Relaxed structures: Pnma NiSi(001) on Fm-3m CaO(100)

2 cells of NiSi(001) on 3 of CaO(100), with [010] along [011]; the film is strained by +1.8% and −0.5% in the plane and −1.1% along its normal. The learned potential PET-MAD placed the film on the substrate, for up to three pairs of terminations. DFT then relaxed up to 6 Å on each side of the interface, with the rest of the substrate held and the rest of the film rigid, and the same atoms of each slab alone.

The interface (24 Ca, 20 Ni, 24 O and 20 Si atoms), relaxed in r2SCAN+rVV10:
88
Lattice="3.3892 0 0 0 10.1675 0 0 0 44.8" pbc="T T F"
Ca 1.695 1.692 6.793
O 3.389 3.386 6.823
Ca 1.695 5.081 6.793
O 3.389 6.775 6.823
Ca 1.695 8.47 6.793
O 3.389 10.165 6.823
O 1.694 1.694 9.168
Ca 0.001 3.388 9.158
O 1.694 5.084 9.168
Ca 0.001 6.777 9.158
O 1.694 8.473 9.168
Ca 0.001 10.166 9.158
O 0 0 11.55
Ca 1.695 1.695 11.55
O 0 3.389 11.55
Ca 1.695 5.084 11.55
O 0 6.778 11.55
Ca 1.695 8.473 11.55
Ca 0 0 13.947
O 1.695 1.695 13.947
Ca 0 3.389 13.947
O 1.695 5.084 13.947
Ca 0 6.778 13.947
O 1.695 8.473 13.947
O 0 0 16.343
Ca 1.695 1.695 16.343
O 0 3.389 16.343
Ca 1.695 5.084 16.343
O 0 6.778 16.343
Ca 1.695 8.473 16.343
Ca 0 0 18.74
O 1.695 1.695 18.74
Ca 0 3.389 18.74
O 1.695 5.084 18.74
Ca 0 6.778 18.74
O 1.695 8.473 18.74
Ca 1.694 1.672 21.031
O 0 3.456 21.093
Ca 1.695 5.094 21.148
O 0 10.128 21.104
Ca 1.694 8.49 21.213
O 0 6.764 21.294
O 1.694 1.707 23.2
Ca 0 3.224 23.436
Ca 0 0.215 23.571
O 1.694 8.622 23.665
O 1.694 4.986 23.814
Ca 0 6.726 23.808
Si 1.694 8.827 25.47
Si 1.694 4.424 25.573
Ni 0 2.775 26.192
Ni 0 7.69 26.355
Ni 0 10.151 26.572
Ni 0 5.192 26.815
Si 1.694 1.597 27.181
Si 1.694 6.711 27.397
Si 0 3.485 28.338
Si 0 8.632 28.393
Ni 1.694 0.013 28.834
Ni 1.694 5.047 28.89
Ni 1.694 2.514 29.538
Ni 1.694 7.606 29.609
Si 0 0.936 30.09
Si 0 6.012 30.103
Si 1.694 4.197 31.069
Si 1.694 9.281 31.069
Ni 3.389 2.605 31.628
Ni 3.389 7.688 31.628
Ni 0 0.062 32.309
Ni 0 5.146 32.309
Si 1.694 1.655 32.868
Si 1.694 6.739 32.868
Si 0.002 3.468 33.815
Si 0.002 8.551 33.815
Ni 1.697 5.053 34.374
Ni 1.697 10.137 34.374
Ni 1.696 2.536 35.044
Ni 1.696 7.619 35.044
Si 0.002 0.967 35.539
Si 0.002 6.051 35.539
Si 1.695 4.212 36.615
Si 1.695 9.296 36.615
Ni 0 2.674 37.047
Ni 0 7.757 37.047
Ni 0 0.178 37.699
Ni 0 5.262 37.699
Si 1.695 1.643 38.033
Si 1.695 6.727 38.033

The strained slab of Pnma NiSi(001) alone (20 Ni and 20 Si atoms), relaxed in r2SCAN+rVV10:
40
Lattice="3.3892 0 0 0 10.1675 0 0 0 25.6" pbc="T T F"
Si 1.694 4.161 6.703
Si 1.694 9.245 6.703
Ni 3.388 2.705 7.04
Ni 3.388 7.788 7.04
Ni 3.388 0.116 7.683
Ni 3.388 5.2 7.683
Si 1.694 1.668 8.129
Si 1.694 6.751 8.129
Si 3.388 3.505 9.183
Si 3.388 8.589 9.183
Ni 1.694 0.001 9.705
Ni 1.694 5.085 9.705
Ni 1.693 2.532 10.388
Ni 1.693 7.616 10.388
Si 3.388 0.939 10.934
Si 3.388 6.023 10.934
Si 1.693 4.207 11.898
Si 1.693 9.29 11.898
Ni 3.387 2.614 12.458
Ni 3.387 7.698 12.458
Ni 3.387 0.072 13.138
Ni 3.387 5.156 13.138
Si 1.693 1.665 13.697
Si 1.693 6.749 13.697
Si 0.001 3.477 14.644
Si 0.001 8.561 14.644
Ni 1.695 5.062 15.203
Ni 1.695 10.146 15.203
Ni 1.694 2.545 15.873
Ni 1.694 7.629 15.873
Si 0 0.976 16.368
Si 0 6.06 16.368
Si 1.693 4.221 17.445
Si 1.693 9.305 17.445
Ni 3.388 2.683 17.877
Ni 3.388 7.767 17.877
Ni 3.388 0.187 18.528
Ni 3.388 5.271 18.528
Si 1.694 1.652 18.862
Si 1.694 6.736 18.862
